Relaxed structures: Cmcm TiSi2(021) on Cmcm CaPtO3(110)

3 cells of TiSi2(021) on 2 of CaPtO3(110), with [31-2] along [1-1-2]; the film is strained by −2.2% and −3.6% in the plane and +1.5% along its normal. The learned potential PET-MAD placed the film on the substrate, for up to three pairs of terminations. DFT then relaxed up to 6 Å on each side of the interface, with the rest of the substrate held and the rest of the film rigid, and the same atoms of each slab alone.

The interface (32 Ca, 96 O, 32 Pt, 48 Si and 24 Ti atoms), relaxed in r2SCAN+rVV10:
232
Lattice="5.169 7.3569 0 -5.169 7.3569 0 0 0 50.4" pbc="T T F"
O -4.436 8.285 6.753
O 0.733 8.285 6.753
O -2.022 4.321 7.31
O -2.022 11.678 7.31
Ca -0.847 2.398 7.422
Ca -0.847 9.755 7.422
O 0.853 5.71 8.008
O 0.853 13.067 8.008
Pt 1.645 3.95 8.437
Pt -3.744 7.621 8.372
Pt 1.425 7.621 8.372
Pt 1.645 11.307 8.437
O -2.792 9.367 8.546
O 2.377 9.367 8.546
Ca -1.163 5.598 9.028
Ca -1.163 12.954 9.028
O -0.158 3.416 9.501
O -0.158 10.773 9.501
O -0.151 0.347 9.579
O -0.151 7.704 9.579
O 2.223 3.99 10.341
O -2.906 7.033 10.272
O 2.263 7.033 10.272
O 2.223 11.347 10.341
Ca -1.777 9.189 10.61
Ca 3.392 9.189 10.61
O -0.196 5.515 11.138
O -0.196 12.872 11.138
Pt 0.546 3.674 11.41
Pt -4.586 7.351 11.42
Pt 0.584 7.351 11.42
Pt 0.545 11.031 11.41
O -3.828 9.194 11.646
O 1.341 9.194 11.646
Ca -2.249 5.553 12.12
Ca 2.92 5.553 12.12
O -1.127 3.331 12.513
O -1.127 7.704 12.513
O 4.042 7.704 12.513
O -1.127 10.688 12.513
O 1.294 4.026 13.285
O -3.875 7.009 13.285
O 1.294 7.009 13.285
O 1.294 11.383 13.285
Ca -2.729 9.196 13.651
Ca 2.44 9.196 13.651
O -1.173 5.518 14.147
O -1.173 12.875 14.147
Pt -0.394 3.679 14.396
Pt -0.394 7.357 14.396
Pt 4.775 7.357 14.396
Pt -0.394 11.035 14.396
O 0.385 1.839 14.644
O 0.385 9.196 14.644
Ca -3.229 5.518 15.141
Ca 1.94 5.518 15.141
O -2.082 3.331 15.506
O -2.082 7.704 15.506
O 3.087 7.704 15.506
O -2.082 10.688 15.506
O 0.339 4.026 16.279
O -4.83 7.009 16.279
O 0.339 7.009 16.279
O 0.339 11.383 16.279
Ca -3.684 9.196 16.644
Ca 1.485 9.196 16.644
O -2.128 5.518 17.141
O 3.041 5.518 17.141
Pt -1.349 3.679 17.389
Pt -1.349 7.357 17.389
Pt 3.82 7.357 17.389
Pt -1.349 11.035 17.389
O -0.57 1.839 17.638
O -0.57 9.196 17.638
Ca 0.986 5.518 18.134
Ca 0.985 12.875 18.134
O 2.132 3.331 18.5
O -3.037 7.704 18.5
O 2.132 7.704 18.5
O 2.132 10.688 18.5
O -0.616 4.026 19.272
O -0.616 7.009 19.272
O 4.553 7.009 19.272
O -0.616 11.383 19.272
Ca 0.53 1.839 19.638
Ca 0.53 9.196 19.638
O -3.083 5.518 20.134
O 2.086 5.518 20.134
Pt -2.304 3.679 20.383
Pt -2.304 7.357 20.383
Pt 2.865 7.357 20.383
Pt -2.304 11.035 20.383
O -1.525 9.196 20.631
O 3.644 9.196 20.631
Ca 0.031 5.518 21.127
Ca 0.03 12.875 21.127
O 1.177 3.331 21.493
O -3.992 7.704 21.493
O 1.177 7.704 21.493
O 1.177 10.688 21.493
O -1.571 4.026 22.265
O -1.571 7.009 22.265
O 3.598 7.009 22.265
O -1.571 11.383 22.265
Ca -0.425 1.839 22.631
Ca -0.425 9.196 22.631
O 1.131 5.518 23.127
O 1.131 12.875 23.127
Pt 1.91 3.679 23.376
Pt -3.259 7.357 23.376
Pt 1.91 7.357 23.376
Pt 1.91 11.035 23.376
O -2.48 9.196 23.625
O 2.689 9.196 23.625
Ca -0.924 5.518 24.121
Ca -0.925 12.875 24.121
O 0.222 0.347 24.486
O 0.222 3.331 24.486
O 0.222 7.704 24.486
O 0.222 10.688 24.486
O -2.548 4.013 25.238
O 2.649 4.024 25.25
O -2.51 7.011 25.23
O 2.662 7.003 25.229
Ca -1.353 9.199 25.614
Ca 3.799 9.15 25.651
O 0.233 5.507 26.106
O 0.236 12.871 26.116
Pt 0.95 3.659 26.375
Pt -4.18 7.347 26.405
Pt 0.998 7.347 26.352
Pt 0.944 11.024 26.381
O -3.436 9.191 26.609
O 1.712 9.192 26.592
Ca -1.852 5.466 26.997
Ca 3.387 5.48 27.063
O -0.746 3.272 27.399
O -0.678 7.679 27.444
O 4.518 7.653 27.505
O -0.722 10.664 27.537
O 1.96 7.037 28.057
O 1.819 11.378 28.107
O -3.311 7.001 28.162
O 1.648 3.964 28.313
Ca -2.399 9.176 28.549
Ca 2.583 9.306 28.633
O -0.884 5.42 29.062
O -1.036 12.862 29.248
Pt -0.333 7.268 29.366
Pt 0.006 3.694 29.49
Ca -3.099 5.472 29.733
Ca 2.032 5.754 29.745
Pt 4.707 7.351 29.664
Pt -0.272 11.099 29.734
O 0.67 1.71 29.817
O 0.351 9.117 30.043
O -1.819 3.468 30.474
O 0.06 6.892 31.386
O -3.191 7.175 31.377
Si -3.937 8.684 31.367
O -2.71 9.894 31.377
Si 3.535 7.997 31.696
Si 0.136 8.599 31.668
Si 1.196 3.836 31.763
Si 0.007 11.343 32.014
Si -1.638 3.806 32.088
Ti 0.275 13.893 32.718
Ti 1.604 6.425 32.848
Ti -1.633 6.545 32.769
Ti -1.668 9.597 33.192
Ti -0.068 2.155 33.342
Ti 1.853 9.504 33.256
Si 1.814 12.034 33.559
Si -1.677 12.112 33.623
Si -0.002 4.675 33.777
Si 3.503 7.638 34.107
Si -3.355 7.836 34.158
Si 0.04 7.788 34.189
Si 1.773 2.639 34.995
Si 0.068 9.954 35.015
Si -1.708 2.524 35.07
Si 1.76 5.543 35.322
Si -1.702 5.585 35.302
Si 0.063 12.928 35.254
Ti 0.053 0.708 36.04
Ti 1.776 8.051 36.049
Ti -1.671 8.088 36.067
Ti -1.658 11.227 36.327
Ti 1.77 11.224 36.338
Ti 0.029 3.857 36.351
Si 0.045 6.35 36.973
Si 3.503 6.333 36.963
Si -3.401 6.359 36.967
Si -3.396 9.379 37.358
Si 0.05 9.379 37.358
Si 3.496 9.379 37.358
Si -1.673 4.19 38.217
Si 1.773 4.19 38.217
Si 0.05 11.547 38.217
Si -1.673 7.193 38.576
Si 1.773 7.193 38.576
Si 0.05 14.55 38.576
Ti 0.049 2.326 39.209
Ti -1.674 9.683 39.209
Ti 1.772 9.683 39.209
Ti -3.397 5.494 39.484
Ti 0.049 5.494 39.484
Ti 3.495 5.494 39.484
Si -3.394 7.974 40.171
Si 0.052 7.974 40.171
Si 3.498 7.974 40.171
Si -1.676 3.566 40.552
Si 1.77 3.566 40.552
Si 0.047 10.923 40.552
Si -1.674 5.759 41.367
Si 1.771 5.759 41.367
Si 0.049 13.116 41.367
Si 0.051 1.475 41.799
Si -1.672 8.832 41.799
Si 1.774 8.832 41.799
Ti 0.048 3.983 42.37
Ti -1.675 11.34 42.37
Ti 1.771 11.34 42.37
Ti -3.397 7.085 42.658
Ti 0.049 7.085 42.658
Ti 3.495 7.085 42.658
Si -3.396 9.56 43.353
Si 0.05 9.56 43.353
Si 3.496 9.56 43.353
Si -1.676 5.482 43.697
Si 1.77 5.482 43.697
Si 0.047 12.839 43.697

The strained slab of Cmcm TiSi2(021) alone (48 Si and 24 Ti atoms), relaxed in r2SCAN+rVV10:
72
Lattice="5.169 7.3569 0 -5.169 7.3569 0 0 0 25.6" pbc="T T F"
Si -3.424 8.031 6.882
Si 0.022 8.031 6.882
Si 3.468 8.031 6.882
Si -1.701 3.907 7.136
Si 1.745 3.907 7.136
Si 0.022 11.264 7.136
Ti -1.701 6.392 7.882
Ti 1.745 6.392 7.882
Ti 0.022 13.748 7.882
Ti 0.022 2.117 8.22
Ti -1.701 9.474 8.22
Ti 1.745 9.474 8.22
Si 0.022 4.631 8.718
Si -1.701 11.988 8.717
Si 1.745 11.988 8.717
Si -3.424 7.718 9.203
Si 0.022 7.718 9.203
Si 3.468 7.718 9.203
Si -1.701 2.563 10.014
Si 1.745 2.563 10.014
Si 0.022 9.919 10.014
Si -1.701 5.511 10.367
Si 1.745 5.511 10.367
Si 0.022 12.868 10.367
Ti 0.022 0.657 11.071
Ti -1.701 8.014 11.071
Ti 1.745 8.014 11.071
Ti 0.022 3.805 11.369
Ti -1.701 11.162 11.369
Ti 1.745 11.162 11.369
Si -3.424 6.297 11.99
Si 0.022 6.297 11.99
Si 3.468 6.297 11.99
Si -3.424 9.322 12.372
Si 0.022 9.322 12.372
Si 3.468 9.322 12.372
Si -1.701 4.134 13.231
Si 1.745 4.134 13.231
Si 0.022 11.491 13.231
Si -1.701 7.137 13.59
Si 1.745 7.137 13.59
Si 0.022 14.494 13.59
Ti 0.021 2.27 14.223
Ti -1.702 9.627 14.223
Ti 1.744 9.627 14.223
Ti -3.425 5.438 14.498
Ti 0.021 5.438 14.498
Ti 3.467 5.438 14.498
Si -3.422 7.918 15.185
Si 0.024 7.918 15.185
Si 3.47 7.918 15.185
Si -1.704 3.51 15.566
Si 1.742 3.51 15.566
Si 0.019 10.867 15.566
Si -1.702 5.703 16.381
Si 1.744 5.703 16.381
Si 0.021 13.06 16.381
Si 0.023 1.419 16.813
Si -1.7 8.776 16.813
Si 1.746 8.776 16.813
Ti 0.02 3.927 17.383
Ti -1.703 11.284 17.383
Ti 1.744 11.284 17.383
Ti -3.425 7.029 17.671
Ti 0.021 7.029 17.671
Ti 3.467 7.029 17.671
Si -3.424 9.504 18.367
Si 0.022 9.504 18.367
Si 3.468 9.504 18.367
Si -1.703 5.426 18.711
Si 1.743 5.426 18.711
Si 0.02 12.783 18.711

The interface (32 Ca, 96 O, 32 Pt, 48 Si and 24 Ti atoms), relaxed in r2SCAN+rVV10:
232
Lattice="5.169 7.3569 0 -5.169 7.3569 0 0 0 50.4" pbc="T T F"
O -1.875 3.848 7.034
O -1.873 7.208 7.034
O 3.296 7.208 7.034
O -1.875 11.204 7.034
Ca -0.739 1.849 7.456
Ca -0.739 9.206 7.456
O 1.185 5.524 7.75
O 1.185 12.88 7.75
Pt 1.821 3.723 8.211
Pt -3.346 7.325 8.21
Pt 1.823 7.325 8.21
Pt 1.821 11.08 8.211
Ca -0.924 5.526 8.479
O -2.688 9.203 8.507
O 2.482 9.203 8.507
Ca -0.924 12.883 8.479
O -0.054 0.323 9.252
O -0.052 3.361 9.251
O -0.054 7.68 9.252
O -0.052 10.718 9.251
O 2.249 3.977 10.133
O -2.923 7.058 10.132
O 2.246 7.058 10.132
O 2.249 11.333 10.133
Ca -1.698 9.197 10.494
Ca 3.471 9.197 10.494
O -0.187 5.518 10.805
O -0.187 12.874 10.805
Pt 0.562 3.679 11.168
Pt -4.607 7.355 11.168
Pt 0.561 7.355 11.168
Pt 0.562 11.036 11.168
O -3.837 9.195 11.443
O 1.332 9.195 11.443
Ca -2.202 5.518 11.864
Ca 2.967 5.518 11.864
O -1.127 3.331 12.283
O -1.127 7.704 12.283
O 4.042 7.704 12.283
O -1.127 10.688 12.283
O 1.294 4.026 13.056
O -3.875 7.009 13.056
O 1.294 7.009 13.056
O 1.294 11.383 13.056
Ca -2.729 9.196 13.421
Ca 2.44 9.196 13.421
O -1.173 5.518 13.918
O -1.173 12.875 13.918
Pt -0.394 3.679 14.166
Pt -0.394 7.357 14.166
Pt 4.775 7.357 14.166
Pt -0.394 11.035 14.166
O 0.385 1.839 14.415
O 0.385 9.196 14.415
Ca -3.229 5.518 14.911
Ca 1.94 5.518 14.911
O -2.082 3.331 15.277
O -2.082 7.704 15.277
O 3.087 7.704 15.277
O -2.082 10.688 15.277
O 0.339 4.026 16.049
O -4.83 7.009 16.049
O 0.339 7.009 16.049
O 0.339 11.383 16.049
Ca -3.684 9.196 16.415
Ca 1.485 9.196 16.415
O -2.128 5.518 16.911
O 3.041 5.518 16.911
Pt -1.349 3.679 17.16
Pt -1.349 7.357 17.16
Pt 3.82 7.357 17.16
Pt -1.349 11.035 17.16
O -0.57 1.839 17.408
O -0.57 9.196 17.408
Ca 0.986 5.518 17.904
Ca 0.985 12.875 17.904
O 2.132 3.331 18.27
O -3.037 7.704 18.27
O 2.132 7.704 18.27
O 2.132 10.688 18.27
O -0.616 4.026 19.043
O -0.616 7.009 19.043
O 4.553 7.009 19.043
O -0.616 11.383 19.043
Ca 0.53 1.839 19.408
Ca 0.53 9.196 19.408
O -3.083 5.518 19.904
O 2.086 5.518 19.904
Pt -2.304 3.679 20.153
Pt -2.304 7.357 20.153
Pt 2.865 7.357 20.153
Pt -2.304 11.035 20.153
O -1.525 9.196 20.401
O 3.644 9.196 20.401
Ca 0.031 5.518 20.898
Ca 0.03 12.875 20.898
O 1.177 3.331 21.263
O -3.992 7.704 21.263
O 1.177 7.704 21.263
O 1.177 10.688 21.263
O -1.571 4.026 22.036
O -1.571 7.009 22.036
O 3.598 7.009 22.036
O -1.571 11.383 22.036
Ca -0.425 1.839 22.401
Ca -0.425 9.196 22.401
O 1.131 5.518 22.898
O 1.131 12.875 22.898
Pt 1.91 3.679 23.146
Pt -3.259 7.357 23.146
Pt 1.91 7.357 23.146
Pt 1.91 11.035 23.146
O -2.48 9.196 23.395
O 2.689 9.196 23.395
Ca -0.924 5.518 23.891
Ca -0.925 12.875 23.891
O 0.222 0.347 24.257
O 0.222 3.331 24.257
O 0.222 7.704 24.257
O 0.222 10.688 24.257
O -2.533 4.028 25.014
O 2.643 4.035 25.013
O -2.54 7.013 25.019
O 2.637 7.002 25.022
Ca -1.402 9.21 25.374
Ca 3.762 9.189 25.394
O 0.189 5.507 25.856
O 0.196 12.889 25.868
Pt 0.953 3.671 26.133
Pt 0.925 7.354 26.12
Pt 0.93 11.04 26.118
Pt -4.221 7.37 26.166
O -3.454 9.2 26.443
O 1.676 9.196 26.406
Ca -1.853 5.528 26.786
Ca 3.352 5.531 26.819
O -0.768 3.313 27.13
O -0.794 7.729 27.11
O -0.8 10.712 27.122
O 4.412 7.711 27.212
O 1.636 6.985 28.009
O 1.675 11.415 27.957
O 1.72 3.991 28.062
O -3.438 7.055 28.109
Ca 2.832 9.052 28.333
Ca -2.24 9.173 28.339
O -0.682 5.482 28.807
O -0.683 12.911 28.96
Pt 0.073 3.674 29.21
Pt 0.039 7.278 29.238
Pt 0.131 11.157 29.223
Pt -5.027 7.308 29.38
Ca 2.294 5.498 29.649
O 0.718 9.196 29.649
Ca -2.689 5.442 29.702
O 0.94 1.874 29.759
O -1.766 3.163 29.981
O 3.436 7.511 30.28
O -1.542 7.571 30.636
O -1.242 10.583 30.851
Si 0.271 9.819 31.168
Si 1.081 2.64 31.327
Si 3.128 10.242 31.595
Si -0.229 7.01 31.655
Si -4.111 7 31.752
Si 3.155 7.122 31.886
Ti 3.065 4.381 32.577
Ti -0.325 4.516 32.588
Ti -2.109 8.741 32.719
Ti 1.408 11.87 32.667
Ti 1.412 8.758 33.021
Ti -0.399 1.417 33.077
Si 1.402 6.229 33.392
Si -2.08 6.292 33.409
Si -0.399 13.556 33.445
Si 1.377 3.151 33.861
Si -0.356 10.528 33.858
Si -2.071 3.243 33.981
Si -3.758 8.351 34.73
Si -0.398 8.361 34.716
Si 3.08 8.385 34.811
Si -3.784 5.424 35.083
Si -0.351 5.429 35.053
Si 3.06 5.387 35.068
Ti -0.338 2.901 35.8
Ti -2.084 10.25 35.781
Ti 1.352 10.26 35.797
Ti -2.073 7.112 36.104
Ti 1.357 7.116 36.094
Ti 4.816 7.105 36.082
Si -2.075 4.626 36.725
Si 1.365 4.62 36.719
Si -0.362 11.973 36.716
Si -3.801 8.946 37.103
Si -0.355 8.946 37.103
Si 3.091 8.946 37.103
Si -3.801 6.778 37.962
Si -0.355 6.778 37.962
Si 3.091 6.778 37.962
Si -0.355 3.775 38.322
Si -2.078 11.132 38.322
Si 1.368 11.132 38.322
Ti -0.356 1.285 38.954
Ti -2.079 8.642 38.954
Ti 1.367 8.642 38.954
Ti -2.079 5.474 39.229
Ti 1.367 5.474 39.229
Ti -0.356 12.831 39.229
Si -2.076 2.994 39.916
Si 1.37 2.994 39.916
Si -0.353 10.351 39.916
Si -3.804 7.402 40.298
Si -0.358 7.402 40.298
Si 3.088 7.402 40.298
Si -0.357 5.208 41.112
Si 3.089 5.208 41.112
Si 1.367 12.565 41.112
Si -0.354 2.135 41.544
Si -2.077 9.492 41.544
Si 1.369 9.492 41.544
Ti -2.08 6.985 42.115
Ti 1.366 6.985 42.115
Ti 4.812 6.985 42.115
Ti -2.079 3.883 42.403
Ti 1.367 3.883 42.403
Ti -0.356 11.24 42.403
Si -3.801 8.765 43.098
Si -0.355 8.765 43.098
Si 3.091 8.765 43.098
Si -3.804 5.486 43.443
Si -0.358 5.486 43.443
Si 3.088 5.485 43.443
